Relaxed structures: Fm-3m LaSe(100) on F-43m InAs(100)

2 cells of LaSe(100) on 2 of InAs(100), with [010] along [001]; the film is strained by +0.1% and +0.1% in the plane and +0.2% along its normal. The learned potential PET-MAD placed the film on the substrate, for up to three pairs of terminations. DFT then relaxed up to 6 Å on each side of the interface, with the rest of the substrate held and the rest of the film rigid, and the same atoms of each slab alone.

The interface (16 As, 16 In, 8 La and 8 Se atoms), relaxed in r2SCAN+rVV10:
48
Lattice="4.3047 4.3047 0 -4.3047 4.3047 0 0 0 48" pbc="T T F"
In -4.298 4.301 7.121
As -1.806 4.308 7.246
As 1.816 4.307 7.246
In -2.152 2.154 8.846
In 2.153 2.156 8.847
As 0 2.145 10.382
As 0 6.464 10.383
In 0 0 11.892
In 0 4.305 11.892
As -2.152 4.305 13.414
As 2.152 4.305 13.414
In -2.152 2.152 14.935
In 2.152 2.152 14.935
As 0 2.152 16.457
As 0 6.457 16.457
In 0 0 17.979
In 0 4.305 17.979
As -2.152 4.305 19.501
As 2.152 4.305 19.501
In -2.152 2.152 21.023
In 2.152 2.152 21.023
As 0 2.152 22.545
As 0 6.457 22.545
In 0 0 24.067
In 0 4.305 24.067
As 2.154 4.305 25.482
As -2.157 4.305 25.691
In 2.166 2.368 27.15
In 2.166 6.241 27.15
As 0.004 2.158 28.779
As 0.005 6.454 28.778
In -2.194 4.304 28.858
La -0.01 4.309 31.149
La 4.285 4.308 31.182
Se 2.138 2.187 31.76
Se 2.138 6.43 31.76
Se -0.002 0.004 34.524
Se -0.008 4.309 34.523
La 2.147 2.159 34.717
La 2.148 6.458 34.717
La 0.001 0.005 37.715
Se -2.151 2.158 37.67
Se 2.153 2.158 37.67
La 0.001 4.309 37.715
La -2.152 2.163 40.571
La 2.152 2.163 40.571
Se 0.001 0.01 40.864
Se 0.001 4.315 40.864

The strained slab of Fm-3m LaSe(100) alone (8 La and 8 Se atoms), relaxed in r2SCAN+rVV10:
16
Lattice="4.3047 4.3047 0 -4.3047 4.3047 0 0 0 22.4" pbc="T T F"
Se -2.081 2.167 6.496
Se -2.081 6.471 6.496
La -4.233 4.319 6.805
La 0.071 4.319 6.805
La -2.08 2.164 9.643
La -2.08 6.469 9.643
Se -4.233 4.317 9.721
Se 0.072 4.317 9.721
Se -2.08 2.163 12.688
La -4.232 4.315 12.732
La 0.073 4.315 12.732
Se -2.08 6.468 12.688
La -2.081 2.168 15.588
La -2.081 6.473 15.588
Se -4.232 4.32 15.881
Se 0.073 4.32 15.881

The interface (16 As, 16 In, 8 La and 8 Se atoms), relaxed in r2SCAN+rVV10:
48
Lattice="4.3047 4.3047 0 -4.3047 4.3047 0 0 0 50.4" pbc="T T F"
As 2.148 4.309 7.085
In 2.151 2.656 9.002
In 2.152 5.948 9.016
As 0.004 2.158 10.455
As -0.005 6.462 10.454
In -4.281 4.311 12.003
In -0.024 4.31 12.003
As -2.152 4.305 13.515
As 2.152 4.305 13.515
In -2.152 2.152 15.037
In 2.152 2.152 15.037
As 0 2.152 16.559
As 0 6.457 16.559
In 0 0 18.081
In 0 4.305 18.081
As -2.152 4.305 19.603
As 2.152 4.305 19.603
In -2.152 2.152 21.125
In 2.152 2.152 21.125
As 0 2.152 22.647
As 0 6.457 22.647
In 0 0 24.169
In 0 4.305 24.169
As -2.152 4.305 25.691
As 2.152 4.305 25.691
In 2.111 2.152 27.205
In 2.114 6.455 27.228
As -0.061 6.27 28.745
As -0.024 2.327 28.765
In -3.938 4.292 29.788
In 0.439 4.305 30.668
As -2.163 4.062 31.616
La 1.656 6.124 33.572
La 1.668 1.689 33.79
Se 3.728 3.898 34.139
Se -0.389 3.876 34.297
Se 1.66 1.705 36.994
Se 1.655 6.042 36.965
La -0.484 3.872 37.207
La 3.795 3.876 37.169
Se -0.494 3.871 40.134
Se 3.811 3.872 40.134
La 1.658 1.719 40.179
La 1.658 6.023 40.179
La -0.495 3.877 43.035
La 3.81 3.877 43.035
Se 1.658 1.724 43.328
Se 1.658 6.029 43.328
